Relaxed structures from a DFT study of SiH4 adsorbed on TiN(111), with a full layer of F in the places of the next N

They can include metastable forms and reference structures, such as a clean host or a free molecule. Learned potentials proposed many of the starting structures, and made any amorphous part.

A slab (F12H4N36O12SiTi48), relaxed in r2SCAN+rVV10 with the first 48 atoms held:
113
Lattice="10.3475 0 0 -5.1737 8.9612 0 0 0 26" pbc="T T F"
O 1.725 0 5
O 6.898 0 5
O -0.862 1.494 5
O 4.311 1.494 5
O 1.725 2.987 5
O 6.898 2.987 5
O -0.862 4.481 5
O 4.311 4.481 5
O -3.449 5.974 5
O 1.725 5.974 5
O -0.862 7.468 5
O 4.311 7.468 5
Ti 3.449 0 5.95
Ti 8.623 0 5.95
Ti 0.862 1.494 5.95
Ti 6.036 1.494 5.95
Ti -1.725 2.987 5.95
Ti 3.449 2.987 5.95
Ti 0.862 4.481 5.95
Ti 6.036 4.481 5.95
Ti -1.725 5.974 5.95
Ti 3.449 5.974 5.95
Ti -4.311 7.468 5.95
Ti 0.862 7.468 5.95
N 0 0 7.17
N 5.174 0 7.17
N 2.587 1.494 7.17
N 7.761 1.494 7.17
N 0 2.987 7.17
N 5.174 2.987 7.17
N -2.587 4.481 7.17
N 2.587 4.481 7.17
N 0 5.974 7.17
N 5.174 5.974 7.17
N -2.587 7.468 7.17
N 2.587 7.468 7.17
Ti 1.725 0 8.389
Ti 6.898 0 8.389
Ti -0.862 1.494 8.389
Ti 4.311 1.494 8.389
Ti 1.725 2.987 8.389
Ti 6.898 2.987 8.389
Ti -0.862 4.481 8.389
Ti 4.311 4.481 8.389
Ti -3.449 5.974 8.389
Ti 1.725 5.974 8.389
Ti -0.862 7.468 8.389
Ti 4.311 7.468 8.389
N 3.455 0.001 9.625
N 8.625 0.005 9.635
N 0.86 1.5 9.625
N 6.036 1.494 9.617
N -1.718 2.988 9.625
N 3.452 2.992 9.636
N 0.862 4.481 9.617
N 6.034 4.487 9.625
N -1.722 5.979 9.635
N 3.455 5.975 9.625
N -4.311 7.468 9.617
N 0.86 7.474 9.625
Ti 5.182 0.015 10.872
Ti 2.579 1.48 10.868
Ti 7.747 1.507 10.872
Ti 0.008 3.002 10.874
Ti 5.192 2.982 10.873
Ti 2.573 4.494 10.871
Ti 7.753 4.467 10.866
Ti 0.019 5.969 10.872
Ti 5.182 5.989 10.873
Ti -2.601 7.481 10.873
Ti 2.579 7.455 10.868
Ti -5.155 8.956 10.871
N 6.896 2.985 12.03
N 1.724 5.973 12.03
N -3.45 8.958 12.03
N 6.887 0.006 12.095
N -0.857 1.504 12.115
N 4.322 1.487 12.095
N 1.713 2.993 12.096
N -0.851 4.474 12.096
N 4.317 4.491 12.115
N 6.887 5.98 12.096
N -0.856 7.477 12.114
N 4.322 7.461 12.095
Ti 3.386 0.025 13.181
Ti 0.917 1.447 13.18
Ti 6.064 1.544 13.178
Ti 3.437 2.966 13.172
Ti 8.555 3.013 13.18
Ti 6.091 4.438 13.182
Ti 0.894 4.534 13.178
Ti -1.737 5.952 13.172
Ti 3.385 5.998 13.182
Ti 0.916 7.425 13.181
Ti -4.284 7.519 13.179
Ti 3.438 8.94 13.172
F 0.003 2.992 14.346
F 5.176 0.005 14.353
F 10.328 0.012 14.437
F 7.778 1.481 14.433
F 5.155 2.999 14.434
F 2.606 4.469 14.436
F -0.019 5.988 14.433
F 5.177 5.979 14.353
F -2.568 7.457 14.434
F 2.602 1.515 14.479
F -2.573 4.503 14.483
F 2.599 7.49 14.48
H 0.994 2.03 16.897
H -1.357 2.622 16.887
H 0.331 4.361 16.884
Si -0.012 3.006 17.379
H -0.017 3.013 18.861

A slab (F12H4N36O12SiTi48), relaxed in r2SCAN+rVV10 with the first 48 atoms held:
113
Lattice="10.3475 0 0 -5.1737 8.9612 0 0 0 26" pbc="T T F"
O 1.725 0 5
O 6.898 0 5
O -0.862 1.494 5
O 4.311 1.494 5
O 1.725 2.987 5
O 6.898 2.987 5
O -0.862 4.481 5
O 4.311 4.481 5
O -3.449 5.974 5
O 1.725 5.974 5
O -0.862 7.468 5
O 4.311 7.468 5
Ti 3.449 0 5.95
Ti 8.623 0 5.95
Ti 0.862 1.494 5.95
Ti 6.036 1.494 5.95
Ti -1.725 2.987 5.95
Ti 3.449 2.987 5.95
Ti 0.862 4.481 5.95
Ti 6.036 4.481 5.95
Ti -1.725 5.974 5.95
Ti 3.449 5.974 5.95
Ti -4.311 7.468 5.95
Ti 0.862 7.468 5.95
N 0 0 7.17
N 5.174 0 7.17
N 2.587 1.494 7.17
N 7.761 1.494 7.17
N 0 2.987 7.17
N 5.174 2.987 7.17
N -2.587 4.481 7.17
N 2.587 4.481 7.17
N 0 5.974 7.17
N 5.174 5.974 7.17
N -2.587 7.468 7.17
N 2.587 7.468 7.17
Ti 1.725 0 8.389
Ti 6.898 0 8.389
Ti -0.862 1.494 8.389
Ti 4.311 1.494 8.389
Ti 1.725 2.987 8.389
Ti 6.898 2.987 8.389
Ti -0.862 4.481 8.389
Ti 4.311 4.481 8.389
Ti -3.449 5.974 8.389
Ti 1.725 5.974 8.389
Ti -0.862 7.468 8.389
Ti 4.311 7.468 8.389
N 3.455 0.001 9.625
N 8.626 0.005 9.635
N 0.86 1.5 9.625
N 6.036 1.494 9.617
N -1.718 2.988 9.625
N 3.452 2.992 9.636
N 0.862 4.481 9.617
N 6.034 4.487 9.625
N -1.722 5.979 9.635
N 3.455 5.976 9.625
N -4.311 7.468 9.617
N 0.861 7.474 9.625
Ti 5.182 0.015 10.872
Ti 2.579 1.48 10.867
Ti 7.747 1.508 10.872
Ti 0.008 3.003 10.872
Ti 5.192 2.983 10.872
Ti 2.573 4.495 10.871
Ti 7.753 4.467 10.866
Ti 0.019 5.969 10.871
Ti 5.183 5.989 10.873
Ti -2.601 7.481 10.872
Ti 2.58 7.455 10.868
Ti -5.155 8.956 10.871
N 6.896 2.985 12.029
N 1.724 5.973 12.029
N -3.45 8.958 12.029
N 6.888 0.007 12.096
N -0.856 1.505 12.114
N 4.322 1.487 12.096
N 1.713 2.993 12.096
N -0.851 4.474 12.096
N 4.318 4.491 12.115
N 6.887 5.98 12.096
N -0.856 7.478 12.114
N 4.322 7.461 12.096
Ti 3.385 0.025 13.18
Ti 0.918 1.447 13.18
Ti 6.065 1.545 13.178
Ti 3.437 2.967 13.172
Ti 8.555 3.014 13.181
Ti 6.091 4.438 13.182
Ti 0.894 4.535 13.177
Ti -1.737 5.952 13.173
Ti 3.385 5.999 13.182
Ti 0.917 7.425 13.18
Ti -4.283 7.519 13.179
Ti 3.438 8.941 13.172
F 0.003 2.992 14.346
F 5.177 0.006 14.351
F 10.328 0.013 14.437
F 7.777 1.482 14.433
F 5.155 2.999 14.434
F 2.605 4.47 14.437
F -0.019 5.989 14.433
F 5.177 5.98 14.354
F -2.567 7.457 14.434
F 2.603 1.515 14.479
F -2.573 4.503 14.485
F 2.6 7.491 14.48
H 1.117 2.209 16.899
H -1.292 2.459 16.883
H 0.129 4.42 16.859
Si -0.018 3.037 17.371
H -0.025 3.062 18.853

A slab (F12H4N36O12SiTi48), relaxed in rev-vdW-DF2 with the first 48 atoms held:
113
Lattice="10.362 0 0 -5.181 8.9737 0 0 0 26.0364" pbc="T T F"
O 1.727 0 5.007
O 6.908 0 5.007
O -0.863 1.496 5.007
O 4.317 1.496 5.007
O 1.727 2.991 5.007
O 6.908 2.991 5.007
O -0.863 4.487 5.007
O 4.317 4.487 5.007
O -3.454 5.982 5.007
O 1.727 5.982 5.007
O -0.863 7.479 5.007
O 4.317 7.479 5.007
Ti 3.454 0 5.958
Ti 8.635 0 5.958
Ti 0.863 1.496 5.958
Ti 6.045 1.496 5.958
Ti -1.727 2.991 5.958
Ti 3.454 2.991 5.958
Ti 0.863 4.487 5.958
Ti 6.045 4.487 5.958
Ti -1.727 5.982 5.958
Ti 3.454 5.982 5.958
Ti -4.317 7.479 5.958
Ti 0.863 7.479 5.958
N 0 0 7.18
N 5.181 0 7.18
N 2.591 1.496 7.18
N 7.772 1.496 7.18
N 0 2.991 7.18
N 5.181 2.991 7.18
N -2.591 4.487 7.18
N 2.591 4.487 7.18
N 0 5.982 7.18
N 5.181 5.982 7.18
N -2.591 7.479 7.18
N 2.591 7.479 7.18
Ti 1.727 0 8.401
Ti 6.908 0 8.401
Ti -0.863 1.496 8.401
Ti 4.317 1.496 8.401
Ti 1.727 2.991 8.401
Ti 6.908 2.991 8.401
Ti -0.863 4.487 8.401
Ti 4.317 4.487 8.401
Ti -3.454 5.982 8.401
Ti 1.727 5.982 8.401
Ti -0.863 7.479 8.401
Ti 4.317 7.479 8.401
N 3.459 0.001 9.639
N 8.637 0.004 9.648
N 0.862 1.501 9.639
N 6.044 1.496 9.633
N -1.722 2.993 9.639
N 3.456 2.995 9.648
N 0.864 4.487 9.633
N 6.042 4.492 9.639
N -1.725 5.987 9.648
N 3.459 5.984 9.639
N -4.317 7.479 9.633
N 0.862 7.483 9.639
Ti 5.188 0.012 10.887
Ti 2.585 1.485 10.88
Ti 7.761 1.507 10.885
Ti 0.007 3.003 10.887
Ti 5.196 2.987 10.886
Ti 2.579 4.498 10.885
Ti 7.765 4.477 10.88
Ti 0.015 5.979 10.885
Ti 5.188 5.995 10.887
Ti -2.602 7.489 10.886
Ti 2.585 7.468 10.881
Ti -5.166 8.97 10.885
N 6.899 0.005 12.109
N -0.859 1.504 12.127
N 4.326 1.491 12.109
N 1.718 2.996 12.108
N 6.906 2.99 12.058
N -0.855 4.482 12.108
N 4.322 4.495 12.127
N 1.727 5.982 12.059
N 6.899 5.988 12.109
N -0.859 7.486 12.127
N 4.325 7.473 12.109
N -3.454 8.971 12.058
Ti 3.404 0.021 13.197
Ti 0.907 1.46 13.195
Ti 6.067 1.534 13.195
Ti 3.443 2.973 13.192
Ti 8.582 3.012 13.195
Ti 0.887 4.529 13.194
Ti 6.087 4.455 13.197
Ti -1.738 5.964 13.192
Ti 3.404 6.002 13.197
Ti 0.905 7.445 13.197
Ti -4.296 7.517 13.195
Ti 3.444 8.956 13.192
F 5.183 0.004 14.401
F 0.002 2.995 14.393
F 5.183 5.987 14.401
F 10.349 0.01 14.466
F 2.599 1.51 14.503
F 7.786 1.49 14.466
F 5.169 3.001 14.465
F -2.583 4.502 14.503
F 2.605 4.48 14.466
F -0.014 5.992 14.466
F -2.576 7.473 14.465
F 2.598 7.492 14.502
H 0.722 1.804 17.035
H -1.402 2.993 17.028
H 0.69 4.239 17.01
Si 0.004 3.017 17.518
H 0.009 3.035 19.008

A slab (F12H4N36O12SiTi48), relaxed in vdW-DF2 with the first 48 atoms held:
113
Lattice="10.6041 0 0 -5.3021 9.1834 0 0 0 26.6448" pbc="T T F"
O 1.768 0 5.124
O 7.069 0 5.124
O -0.883 1.531 5.124
O 4.418 1.531 5.124
O 1.768 3.061 5.124
O 7.069 3.061 5.124
O -0.883 4.592 5.124
O 4.418 4.592 5.124
O -3.535 6.122 5.124
O 1.768 6.122 5.124
O -0.883 7.653 5.124
O 4.418 7.653 5.124
Ti 3.534 0 6.098
Ti 8.837 0 6.098
Ti 0.883 1.531 6.098
Ti 6.186 1.531 6.098
Ti -1.768 3.061 6.098
Ti 3.534 3.061 6.098
Ti 0.883 4.592 6.098
Ti 6.186 4.592 6.098
Ti -1.768 6.122 6.098
Ti 3.534 6.122 6.098
Ti -4.418 7.653 6.098
Ti 0.883 7.653 6.098
N 0 0 7.348
N 5.302 0 7.348
N 2.651 1.531 7.348
N 7.953 1.531 7.348
N 0 3.061 7.348
N 5.302 3.061 7.348
N -2.651 4.592 7.348
N 2.651 4.592 7.348
N 0 6.122 7.348
N 5.302 6.122 7.348
N -2.651 7.653 7.348
N 2.651 7.653 7.348
Ti 1.768 0 8.597
Ti 7.069 0 8.597
Ti -0.883 1.531 8.597
Ti 4.418 1.531 8.597
Ti 1.768 3.061 8.597
Ti 7.069 3.061 8.597
Ti -0.883 4.592 8.597
Ti 4.418 4.592 8.597
Ti -3.535 6.122 8.597
Ti 1.768 6.122 8.597
Ti -0.883 7.653 8.597
Ti 4.418 7.653 8.597
N 3.539 0.001 9.861
N 8.839 0.003 9.868
N 0.882 1.535 9.861
N 6.186 1.531 9.856
N -1.763 3.062 9.861
N 3.536 3.065 9.868
N 0.884 4.592 9.856
N 6.184 4.596 9.861
N -1.765 6.126 9.868
N 3.539 6.124 9.861
N -4.418 7.653 9.856
N 0.883 7.657 9.861
Ti 5.308 0.011 11.139
Ti 2.646 1.52 11.132
Ti 7.942 1.541 11.136
Ti 0.006 3.072 11.14
Ti 5.317 3.057 11.139
Ti 2.64 4.603 11.136
Ti 7.947 4.582 11.132
Ti 0.015 6.118 11.136
Ti 5.308 6.133 11.139
Ti 2.645 7.643 11.135
Ti -2.662 7.663 11.139
Ti -5.287 9.179 11.136
N 7.063 0.004 12.392
N -0.88 1.537 12.407
N 4.425 1.527 12.392
N 1.76 3.066 12.392
N 7.067 3.06 12.352
N -0.877 4.588 12.392
N 4.422 4.598 12.408
N 1.767 6.123 12.352
N 7.063 6.127 12.392
N 4.425 7.649 12.392
N -0.881 7.659 12.408
N -3.535 9.181 12.352
Ti 3.493 0.02 13.502
Ti 0.923 1.5 13.499
Ti 6.205 1.561 13.5
Ti 3.524 3.045 13.497
Ti 8.79 3.08 13.499
Ti 0.904 4.628 13.498
Ti 6.223 4.566 13.502
Ti -1.776 6.105 13.497
Ti 3.494 6.139 13.501
Ti 0.918 7.626 13.501
Ti -4.402 7.685 13.5
Ti 3.526 9.169 13.496
F 5.304 0.003 14.721
F 0.002 3.064 14.708
F 5.304 6.125 14.72
F 10.594 0.009 14.773
F 2.657 1.543 14.808
F 7.966 1.526 14.773
F 5.292 3.069 14.771
F -2.644 4.604 14.808
F 2.663 4.587 14.773
F -0.01 6.13 14.774
F -2.639 7.648 14.771
F 2.658 7.665 14.806
H 0.636 1.825 17.33
H -1.413 3.11 17.32
H 0.725 4.241 17.323
Si -0.019 3.06 17.816
H -0.023 3.064 19.295
